Relaxed surfaces of AlTa7 (Im-3m)

Miller indices refer to the conventional cell with roughly a = 6.6 Å. A slab's termination, or an adsorbate's site, needn't be the most stable one. Unless it was free, the lattice is the bulk crystal's, which may come from another functional.

A (110) slab (2 Al and 14 Ta atoms), relaxed in r2SCAN with the first 8 atoms held:
16
Lattice="5.6869 0 0 -1.8956 5.3617 0 0 0 21.8651" pbc="T T F"
Ta 0 0 6.226
Al 1.896 2.681 6.181
Ta 2.843 0 6.355
Ta -0.948 2.681 6.355
Ta 0.948 1.34 8.522
Ta 3.791 1.34 8.522
Ta 0 4.021 8.522
Ta 2.843 4.021 8.522
Ta 1.896 2.681 10.844
Al 0 0 10.856
Ta 2.843 0 10.856
Ta -0.948 2.681 10.856
Ta 3.827 1.316 13.103
Ta 0.991 1.402 13.088
Ta -0.035 4.046 13.103
Ta 2.8 3.96 13.088

A (110) slab (2 Al and 14 Ta atoms), relaxed in r2SCAN with the first 8 atoms held:
16
Lattice="5.6869 0 0 -1.8956 5.3617 0 0 0 21.8651" pbc="T T F"
Ta 3.824 1.317 6.271
Ta 0.988 1.397 6.284
Ta -0.033 4.044 6.271
Ta 2.803 3.965 6.284
Al 0 0 8.522
Ta 2.843 0 8.522
Ta -0.948 2.681 8.522
Ta 1.896 2.681 8.522
Ta 3.8 1.335 10.827
Ta -0.008 4.027 10.827
Ta 0.942 1.332 10.88
Ta 2.85 4.03 10.88
Ta 2.843 0 13.001
Ta -0.948 2.681 13.001
Ta 0 0 13.162
Al 1.896 2.681 13.228

A (110) slab with O added as an adsorbate (4 Al, 1 O and 28 Ta atoms), relaxed in r2SCAN with the first 16 atoms held:
33
Lattice="3.7913 5.3617 0 -7.5826 5.3617 0 0 0 21.8651" pbc="T T F"
Ta 0 0 6.226
Al -3.791 2.681 6.181
Al 1.896 2.681 6.181
Ta -1.896 5.362 6.226
Ta -0.948 2.681 6.355
Ta -4.739 5.362 6.355
Ta 0.948 5.362 6.355
Ta -2.843 8.043 6.355
Ta -1.896 1.34 8.522
Ta 0.948 1.34 8.522
Ta -5.687 4.021 8.522
Ta -2.843 4.021 8.522
Ta 0 4.021 8.522
Ta 2.843 4.021 8.522
Ta -3.791 6.702 8.522
Ta -0.948 6.702 8.522
Ta -3.797 2.685 10.831
Ta -4.75 5.361 10.845
Ta -2.846 8.053 10.845
Al -0.015 0.011 10.902
Ta -0.946 2.695 10.855
Ta 1.883 2.69 10.862
Al -1.909 5.371 10.881
Ta 0.935 5.355 10.855
Ta -1.879 1.329 13.014
Ta -3.72 6.651 13.049
Ta -2.951 3.971 13.098
Ta -0.184 4.151 13.107
Ta -0.936 6.821 13.098
Ta -5.675 4.013 13.159
Ta -6.572 6.777 13.189
Ta -4.789 9.299 13.189
O 1.267 3.126 14.222

A (110) slab with O added as an adsorbate (4 Al, 1 O and 28 Ta atoms), relaxed in r2SCAN with the first 16 atoms held:
33
Lattice="3.7913 5.3617 0 -7.5826 5.3617 0 0 0 21.8651" pbc="T T F"
Ta 0 0 6.226
Al -3.791 2.681 6.181
Al 1.896 2.681 6.181
Ta -1.896 5.362 6.226
Ta -0.948 2.681 6.355
Ta -4.739 5.362 6.355
Ta 0.948 5.362 6.355
Ta -2.843 8.043 6.355
Ta -1.896 1.34 8.522
Ta 0.948 1.34 8.522
Ta -5.687 4.021 8.522
Ta -2.843 4.021 8.522
Ta 0 4.021 8.522
Ta 2.843 4.021 8.522
Ta -3.791 6.702 8.522
Ta -0.948 6.702 8.522
Al 0 0 10.817
Ta 1.896 2.681 10.843
Ta -3.791 2.681 10.851
Ta -0.944 2.684 10.857
Ta -4.737 5.367 10.857
Al -1.896 5.362 10.85
Ta 0.946 5.357 10.857
Ta -2.847 8.039 10.857
Ta 0.944 1.335 13.127
Ta -1.92 1.358 13.092
Ta -5.663 4.004 13.092
Ta -2.851 4.011 13.1
Ta 2.847 4.026 13.127
Ta -0.049 4.056 13.102
Ta -3.742 6.668 13.102
Ta -0.94 6.713 13.1
O 1.896 2.681 14.233
